Relaxed point defects in Lu3Ga5O12 (Ia-3d)

Each is one defect in a periodic cell, named by the atoms that it adds and removes. Nearby atoms may have rearranged, and its site needn't be the most stable one. Unless it was free, the lattice is the bulk crystal's, which may come from another functional.

Nb in place of one Ga atom (Ga19Lu12NbO48, charge +2), loosely relaxed in r2SCAN:
80
Lattice="6.0858 6.0858 -6.0858 6.0858 6.0858 6.0858 6.0858 -6.0858 -6.0858" pbc="T T T"
O 11.825 0.676 -10.314
Ga 10.619 -0.031 -9.06
O 13.381 2.331 -8.812
O 9.446 1.215 -8.424
Ga 12.171 3.023 -7.606
O 8.414 3.378 -7.307
O 7.906 -0.326 -6.794
O 6.76 -4.227 -6.436
O 11.467 1.818 -6.414
O 12.865 4.247 -6.416
Ga 9.109 -1.519 -6.09
Ga 6.087 0 -6.087
Lu 9.125 1.513 -6.094
Ga 9.199 4.533 -6.119
Lu 15.122 4.527 -6.091
O 6.785 1.824 -5.779
O 10.334 -0.33 -5.395
O 7.945 5.739 -5.413
O 13.996 6.395 -5.389
O 8.418 -2.725 -4.88
O 14.51 2.706 -4.875
O 9.834 3.36 -4.873
Lu 12.165 3.038 -4.573
Lu 6.087 -2.947 -4.527
Ga 6.119 2.973 -4.533
O 12.482 0.698 -4.263
O 11.846 5.38 -4.269
O 6.417 -0.691 -4.249
O 8.791 1.213 -3.751
O 15.551 4.866 -3.761
O 9.449 7.294 -3.757
O 4.873 2.337 -3.361
O 7.309 3.759 -3.381
O 13.385 8.423 -3.381
Lu 10.611 0 -3.138
Ga 10.654 6.084 -3.064
Ga 3.045 -3.043 -3.045
Lu 4.574 0.006 -3.041
Ga 7.606 0.003 -3.024
Ga 3.045 3.043 -3.045
Ga 9.13 3.043 -3.044
Lu 13.687 6.079 -3.05
Lu 7.649 6.087 -2.947
O 4.874 -2.338 -2.706
O 10.952 2.328 -2.71
O 13.388 3.748 -2.729
O 8.81 -1.208 -2.334
O 2.71 1.221 -2.329
O 9.468 4.874 -2.339
O 6.412 0.707 -1.82
O 5.778 5.388 -1.826
O 11.844 6.778 -1.84
Ga 12.142 3.113 -1.556
Lu 12.171 9.037 -1.563
Lu 6.096 3.047 -1.519
O 8.424 2.727 -1.216
O 3.75 3.381 -1.215
O 9.842 8.81 -1.21
O 4.264 -0.309 -0.7
O 10.315 0.35 -0.676
O 7.926 6.415 -0.693
O 11.477 4.262 -0.312
Ga 6.088 0 -0.002
Lu 3.139 1.56 -0.002
Ga 9.06 1.554 0.029
Lu 9.136 4.571 0.007
Ga 6.087 6.086 -0.001
Ga 9.151 7.606 0.001
O 5.396 1.84 0.327
O 6.793 4.267 0.324
O 11.501 10.315 0.35
O 10.354 6.412 0.704
O 9.844 2.707 1.22
Ga 6.091 3.063 1.518
O 8.814 4.871 2.337
O 4.878 3.754 2.72
Ga 3.044 3.043 3.041
Ga 7.642 6.117 2.971
O 6.436 5.413 4.225
Nb 6.085 6.084 6.084

Nb in place of one Ga atom (Ga19Lu12NbO48, atomic moments summing to 1.8 μB), loosely relaxed in r2SCAN:
80
Lattice="6.0858 6.0858 -6.0858 6.0858 6.0858 6.0858 6.0858 -6.0858 -6.0858" pbc="T T T"
O 11.858 0.837 -10.176
Ga 10.644 0.012 -9.078
O 13.414 2.373 -8.779
O 9.424 1.211 -8.409
Ga 12.173 3.04 -7.61
O 8.437 3.377 -7.296
O 7.911 -0.344 -6.788
O 6.839 -4.132 -6.387
O 11.468 1.823 -6.429
O 12.865 4.252 -6.408
Ga 9.127 -1.527 -6.083
Ga 6.087 0 -6.087
Lu 9.121 1.514 -6.088
Lu 15.176 4.549 -6.11
Ga 9.184 4.553 -6.093
O 6.805 1.811 -5.769
O 10.34 -0.325 -5.396
O 13.988 6.4 -5.374
O 8.017 5.743 -5.302
O 8.443 -2.708 -4.859
O 14.521 2.721 -4.875
O 9.847 3.351 -4.875
Ga 6.085 2.985 -4.557
Lu 12.169 3.035 -4.572
Lu 6.106 -3.002 -4.534
O 12.498 0.726 -4.277
O 11.831 5.383 -4.266
O 6.411 -0.683 -4.248
O 8.804 1.221 -3.749
O 15.566 4.88 -3.747
O 9.458 7.303 -3.738
O 7.289 3.735 -3.382
O 13.393 8.421 -3.386
O 4.871 2.326 -3.348
Lu 10.644 -0.023 -3.084
Ga 10.642 6.08 -3.051
Lu 13.689 6.081 -3.05
Ga 3.045 -3.043 -3.045
Lu 4.571 0.005 -3.039
Ga 7.618 0.006 -3.039
Ga 3.044 3.043 -3.045
Ga 9.13 3.044 -3.044
Lu 7.616 6.11 -3.005
O 4.867 -2.335 -2.704
O 10.971 2.352 -2.707
O 13.39 3.76 -2.742
O 8.803 -1.217 -2.351
O 2.694 1.206 -2.342
O 9.456 4.866 -2.34
O 6.429 0.703 -1.824
O 5.761 5.361 -1.812
O 11.849 6.769 -1.841
Lu 12.156 9.088 -1.556
Lu 6.091 3.051 -1.518
Ga 12.175 3.101 -1.533
O 8.413 2.736 -1.214
O 3.739 3.365 -1.215
O 9.817 8.794 -1.231
O 10.243 0.343 -0.787
O 4.272 -0.314 -0.716
O 7.92 6.411 -0.693
O 11.455 4.275 -0.32
Nb 0.001 0 -0.001
Ga 6.087 0 -0.002
Lu 3.085 1.537 0.021
Ga 9.076 1.533 0.004
Lu 9.139 4.572 0
Ga 6.087 6.086 -0.002
Ga 9.133 7.614 -0.007
O 5.395 1.834 0.319
O 6.792 4.264 0.339
O 11.42 10.218 0.298
O 10.349 6.431 0.699
O 9.823 2.709 1.207
Ga 6.087 3.046 1.52
O 8.836 4.875 2.321
O 4.847 3.713 2.69
Ga 3.045 3.043 3.041
Ga 7.616 6.075 2.989
O 6.402 5.25 4.087

Nb in place of one Ga atom (Ga19Lu12NbO48, charge +1, atomic moments summing to 0.9 μB), loosely relaxed in r2SCAN:
80
Lattice="6.0858 6.0858 -6.0858 6.0858 6.0858 6.0858 6.0858 -6.0858 -6.0858" pbc="T T T"
O 11.837 0.769 -10.268
Ga 10.638 -0.008 -9.085
O 13.4 2.353 -8.8
O 9.44 1.211 -8.426
Ga 12.172 3.031 -7.613
O 8.431 3.367 -7.307
O 7.912 -0.335 -6.799
O 6.821 -4.153 -6.399
O 11.469 1.821 -6.424
O 12.868 4.247 -6.416
Ga 9.123 -1.52 -6.094
Lu 9.122 1.514 -6.099
Ga 9.197 4.536 -6.12
Lu 15.163 4.531 -6.097
O 6.8 1.81 -5.774
O 10.341 -0.326 -5.396
O 7.949 5.733 -5.416
O 13.998 6.393 -5.391
O 8.446 -2.704 -4.865
O 14.518 2.712 -4.882
O 9.842 3.358 -4.877
Ga 6.095 2.983 -4.555
Lu 12.169 3.035 -4.574
Lu 6.103 -2.982 -4.547
O 6.418 -0.69 -4.253
O 12.495 0.708 -4.277
O 11.842 5.382 -4.274
O 15.562 4.87 -3.76
O 9.442 7.286 -3.764
O 8.81 1.211 -3.749
O 4.873 2.327 -3.357
O 7.299 3.751 -3.393
O 13.392 8.419 -3.39
Lu 10.645 -0.018 -3.12
Ga 9.132 3.043 -3.05
Ga 10.649 6.082 -3.066
Lu 13.692 6.078 -3.055
Lu 4.572 0.004 -3.046
Ga 7.615 0.001 -3.034
Lu 7.622 6.102 -2.977
O 4.872 -2.337 -2.712
O 10.965 2.334 -2.708
O 13.392 3.756 -2.746
O 8.822 -1.202 -2.336
O 2.702 1.212 -2.341
O 9.454 4.874 -2.35
O 6.422 0.701 -1.827
O 5.769 5.375 -1.824
O 11.846 6.774 -1.848
Lu 12.161 9.069 -1.556
Lu 6.095 3.047 -1.529
Ga 12.171 3.101 -1.546
O 8.421 2.726 -1.224
O 3.746 3.372 -1.219
O 9.82 8.789 -1.236
O 4.266 -0.31 -0.71
O 10.314 0.352 -0.682
O 7.922 6.41 -0.704
O 11.463 4.273 -0.328
Ga 6.089 -0.002 -0.008
Ga 9.065 1.548 0.019
Lu 3.102 1.553 -0.003
Lu 9.142 4.57 0
Ga 6.088 6.085 -0.007
Ga 12.174 6.084 -0.008
Ga 9.141 7.604 -0.009
O 5.397 1.837 0.315
O 6.795 4.263 0.322
O 11.443 10.238 0.3
O 10.351 6.419 0.697
O 9.833 2.715 1.207
Ga 6.094 3.053 1.512
O 8.825 4.872 2.325
O 4.865 3.731 2.698
Ga 3.047 3.043 3.035
Ga 9.132 3.041 3.035
Ga 7.626 6.091 2.984
Ga 9.133 9.127 3.035
O 6.429 5.316 4.17
Nb 6.089 6.085 6.078

Nb in place of one Ga atom (Ga19Lu12NbO48, charge +2), relaxed in HSE06:
80
Lattice="6.0858 6.0858 -6.0858 6.0858 6.0858 6.0858 6.0858 -6.0858 -6.0858" pbc="T T T"
O 11.821 0.651 -10.329
Ga 10.618 -0.031 -9.063
O 13.378 2.339 -8.812
O 9.447 1.212 -8.433
Ga 12.17 3.023 -7.607
O 8.422 3.378 -7.307
O 7.908 -0.327 -6.786
O 6.737 -4.242 -6.439
O 11.475 1.821 -6.415
O 12.861 4.245 -6.418
Ga 9.11 -1.519 -6.091
Ga 6.087 0 -6.088
Lu 9.125 1.515 -6.096
Ga 9.197 4.531 -6.119
Lu 15.121 4.533 -6.092
O 6.776 1.825 -5.774
O 10.332 -0.331 -5.399
O 7.93 5.734 -5.438
O 13.997 6.401 -5.398
O 8.427 -2.724 -4.883
O 14.519 2.708 -4.878
O 9.827 3.361 -4.876
Lu 12.164 3.037 -4.572
Lu 6.091 -2.947 -4.533
Ga 6.12 2.975 -4.532
O 12.487 0.69 -4.263
O 11.845 5.389 -4.267
O 6.419 -0.687 -4.247
O 15.551 4.867 -3.753
O 8.794 1.21 -3.742
O 9.449 7.291 -3.748
O 4.876 2.346 -3.362
O 7.307 3.751 -3.38
O 13.382 8.432 -3.38
Lu 10.618 -0.004 -3.139
Ga 10.653 6.083 -3.064
Lu 13.688 6.077 -3.051
Ga 3.045 -3.043 -3.045
Lu 4.572 0.009 -3.039
Ga 7.607 0.004 -3.025
Ga 3.045 3.043 -3.045
Ga 9.13 3.043 -3.044
Lu 7.642 6.09 -2.948
O 4.878 -2.346 -2.708
O 10.954 2.335 -2.71
O 13.384 3.74 -2.727
O 8.811 -1.205 -2.341
O 2.709 1.22 -2.337
O 9.466 4.876 -2.348
O 6.415 0.697 -1.822
O 5.773 5.396 -1.827
O 11.841 6.774 -1.843
Ga 12.141 3.11 -1.557
Lu 12.169 9.035 -1.556
Lu 6.096 3.049 -1.518
O 8.433 2.726 -1.213
O 3.741 3.379 -1.212
O 9.833 8.81 -1.207
O 4.262 -0.315 -0.691
O 10.33 0.352 -0.651
O 7.929 6.417 -0.689
O 11.484 4.261 -0.316
Ga 6.087 0.001 -0.002
Lu 3.139 1.554 0.002
Ga 9.062 1.556 0.03
Lu 9.136 4.57 0.007
Ga 6.087 6.086 -0.002
Ga 9.15 7.606 0.002
O 5.399 1.842 0.329
O 6.784 4.266 0.326
O 11.524 10.328 0.351
O 10.352 6.413 0.696
O 9.838 2.708 1.218
Ga 6.091 3.063 1.518
O 8.812 4.874 2.344
O 4.882 3.746 2.723
Ga 3.044 3.043 3.041
Ga 7.642 6.118 2.973
O 6.439 5.436 4.24
Nb 6.086 6.085 6.083

Nb in place of one Ga atom (Ga19Lu12NbO48, charge +1, atomic moments summing to 0.9 μB), relaxed in HSE06:
80
Lattice="6.0858 6.0858 -6.0858 6.0858 6.0858 6.0858 6.0858 -6.0858 -6.0858" pbc="T T T"
O 11.84 0.748 -10.273
Ga 10.639 -0.007 -9.086
O 13.397 2.362 -8.799
O 9.443 1.209 -8.433
Ga 12.171 3.034 -7.612
O 8.439 3.369 -7.306
O 7.914 -0.336 -6.791
O 6.804 -4.159 -6.403
O 11.479 1.823 -6.426
O 12.863 4.246 -6.416
Ga 9.123 -1.519 -6.094
Lu 9.121 1.515 -6.101
Ga 9.197 4.533 -6.119
Lu 15.166 4.532 -6.096
O 6.792 1.811 -5.771
O 10.339 -0.327 -5.402
O 7.941 5.726 -5.433
O 14.002 6.397 -5.402
O 8.451 -2.704 -4.868
O 14.528 2.711 -4.885
O 9.835 3.359 -4.879
Ga 6.095 2.982 -4.554
Lu 12.169 3.035 -4.573
Lu 6.103 -2.983 -4.547
O 6.42 -0.685 -4.251
O 12.498 0.7 -4.277
O 11.842 5.392 -4.272
O 15.563 4.873 -3.75
O 9.442 7.282 -3.759
O 8.808 1.209 -3.741
O 4.875 2.334 -3.358
O 7.297 3.74 -3.392
O 13.389 8.429 -3.389
Lu 10.644 -0.017 -3.126
Ga 9.132 3.042 -3.05
Ga 10.65 6.082 -3.067
Lu 13.694 6.078 -3.055
Lu 4.57 0.005 -3.045
Ga 7.614 0.002 -3.034
Lu 7.622 6.101 -2.974
O 4.875 -2.346 -2.711
O 10.967 2.343 -2.708
O 13.389 3.749 -2.743
O 2.701 1.21 -2.351
O 9.457 4.875 -2.359
O 8.822 -1.198 -2.343
O 11.844 6.769 -1.85
O 6.422 0.692 -1.829
O 5.766 5.384 -1.824
Lu 12.161 9.068 -1.554
Lu 6.095 3.048 -1.528
Ga 12.17 3.101 -1.546
O 8.429 2.725 -1.221
O 3.736 3.373 -1.216
O 9.813 8.788 -1.233
O 4.263 -0.313 -0.699
O 10.323 0.357 -0.669
O 7.925 6.411 -0.699
O 11.472 4.273 -0.33
Ga 6.089 -0.001 -0.007
Lu 3.099 1.552 -0.006
Ga 9.068 1.55 0.018
Lu 9.143 4.569 0
Ga 6.089 6.085 -0.007
Ga 12.175 6.084 -0.008
Ga 9.141 7.603 -0.008
O 5.401 1.838 0.317
O 6.786 4.261 0.325
O 11.46 10.242 0.303
O 10.35 6.42 0.689
O 9.825 2.714 1.205
Ga 6.094 3.05 1.512
O 8.821 4.875 2.332
O 4.868 3.722 2.698
Ga 3.046 3.042 3.035
Ga 9.132 3.042 3.035
Ga 7.625 6.091 2.985
Ga 9.132 9.127 3.035
O 6.424 5.336 4.172
Nb 6.089 6.084 6.077

Nb in place of one Ga atom (Ga19Lu12NbO48, atomic moments summing to 1.8 μB), relaxed in HSE06:
80
Lattice="6.0858 6.0858 -6.0858 6.0858 6.0858 6.0858 6.0858 -6.0858 -6.0858" pbc="T T T"
O 11.866 0.814 -10.185
Ga 10.648 0.015 -9.081
O 13.412 2.383 -8.778
O 9.429 1.212 -8.416
Ga 12.173 3.043 -7.608
O 8.445 3.382 -7.292
O 7.912 -0.342 -6.781
O 6.824 -4.139 -6.396
O 11.478 1.826 -6.43
O 12.86 4.252 -6.408
Ga 9.127 -1.524 -6.086
Ga 6.087 0 -6.088
Lu 9.121 1.517 -6.09
Lu 15.181 4.549 -6.103
Ga 9.179 4.554 -6.087
O 6.796 1.813 -5.767
O 10.337 -0.324 -5.401
O 13.994 6.403 -5.384
O 8.007 5.745 -5.313
O 8.449 -2.708 -4.866
O 14.53 2.72 -4.876
O 9.84 3.352 -4.876
Ga 6.085 2.984 -4.555
Lu 12.169 3.034 -4.57
Lu 6.102 -3.01 -4.54
O 12.5 0.717 -4.277
O 11.834 5.394 -4.264
O 6.411 -0.68 -4.248
O 8.801 1.217 -3.738
O 15.567 4.885 -3.735
O 9.46 7.302 -3.73
O 7.287 3.725 -3.382
O 13.389 8.433 -3.381
O 4.871 2.33 -3.349
Lu 10.644 -0.022 -3.082
Ga 10.646 6.083 -3.05
Lu 13.692 6.083 -3.051
Ga 3.044 -3.043 -3.045
Lu 4.568 0.003 -3.038
Ga 7.614 0.004 -3.039
Ga 3.044 3.043 -3.045
Ga 9.13 3.043 -3.045
Lu 7.616 6.108 -3.008
O 4.871 -2.347 -2.708
O 10.973 2.362 -2.707
O 13.389 3.756 -2.74
O 8.8 -1.215 -2.359
O 2.693 1.201 -2.354
O 9.459 4.869 -2.352
O 6.426 0.692 -1.825
O 5.76 5.37 -1.812
O 11.849 6.766 -1.841
Lu 6.091 3.052 -1.519
Ga 12.176 3.102 -1.535
Lu 12.158 9.096 -1.55
O 8.42 2.735 -1.213
O 3.73 3.366 -1.213
O 9.812 8.794 -1.223
O 10.253 0.342 -0.776
O 4.266 -0.317 -0.706
O 7.923 6.411 -0.688
O 11.464 4.274 -0.322
Nb 0.001 0 -0.002
Ga 6.087 0 -0.002
Lu 3.079 1.537 0.014
Ga 9.081 1.532 -0.003
Lu 9.139 4.569 0.001
Ga 6.087 6.086 -0.002
Ga 9.134 7.61 -0.004
O 5.4 1.835 0.319
O 6.782 4.26 0.341
O 11.436 10.225 0.307
O 10.348 6.429 0.691
O 9.815 2.704 1.203
Ga 6.087 3.043 1.519
O 8.831 4.874 2.326
O 4.848 3.704 2.688
Ga 3.044 3.043 3.041
Ga 7.612 6.071 2.992
O 6.394 5.272 4.096
